Relaxed surfaces of InTiRh2 (C2/m)

Miller indices refer to the conventional cell with roughly a = 9.2 Å, b = 6.0 Å, c = 4.5 Å, beta = 96.6°. A slab's termination, or an adsorbate's site, needn't be the most stable one. Unless it was free, the lattice is the bulk crystal's, which may come from another functional.

A (001) slab with CO added as an adsorbate (1 C, 4 In, 1 O, 8 Rh and 4 Ti atoms), relaxed in RPBE with the first 8 atoms held:
18
Lattice="5.5922 0 0 -2.2152 5.1348 0 0 0 21.5132" pbc="T T F"
In 5.096 0.326 5.741
Ti 1.254 2.853 6.212
Rh 2.325 0.433 6.263
Rh 3.9 2.828 6.263
Ti 3.324 1.492 8.329
Rh 0.533 1.566 8.318
Rh 2.15 4.025 8.318
In -0.615 4.083 8.402
In 5.403 0.145 10.633
Ti 1.456 2.722 10.627
Rh 2.662 0.166 10.675
Rh 4.169 2.667 10.74
Rh 1.032 1.459 12.716
Ti 3.573 1.401 12.805
In -0.225 3.892 13.132
Rh 2.602 3.987 13.065
C 2.594 4.337 14.898
O 2.593 4.506 16.05

A (001) slab with CO added as an adsorbate (1 C, 4 In, 1 O, 8 Rh and 4 Ti atoms), relaxed in RPBE with the first 8 atoms held:
18
Lattice="5.5922 0 0 -2.2152 5.1348 0 0 0 21.5132" pbc="T T F"
In 5.096 0.326 5.741
Ti 1.254 2.853 6.212
Rh 2.325 0.433 6.263
Rh 3.9 2.828 6.263
Ti 3.324 1.492 8.329
Rh 0.533 1.566 8.318
Rh 2.15 4.025 8.318
In -0.615 4.083 8.402
In 5.226 0.242 10.618
Ti 1.274 2.84 10.6
Rh 2.441 0.341 10.69
Rh 4.032 2.76 10.691
Ti 3.323 1.494 12.79
Rh 0.426 1.76 12.816
Rh 1.932 4.051 12.82
In -0.876 4.256 13.157
C 1.616 2.619 14.27
O 1.706 2.553 15.457

A (001) slab (4 In, 8 Rh and 4 Ti atoms), relaxed in RPBE with the first 8 atoms held:
16
Lattice="5.5922 0 0 -2.2152 5.1348 0 0 0 21.5132" pbc="T T F"
In 5.096 0.326 5.741
Ti 1.254 2.853 6.212
Rh 2.325 0.433 6.263
Rh 3.9 2.828 6.263
Ti 3.324 1.492 8.329
Rh 0.533 1.566 8.318
Rh 2.15 4.025 8.318
In -0.615 4.083 8.402
In 5.349 0.163 10.619
Rh 2.584 0.223 10.686
Rh 4.199 2.675 10.693
Ti 1.403 2.76 10.678
Rh 0.845 1.413 12.758
Ti 3.477 1.387 12.803
Rh 2.41 3.805 12.755
In -0.357 3.91 13.268
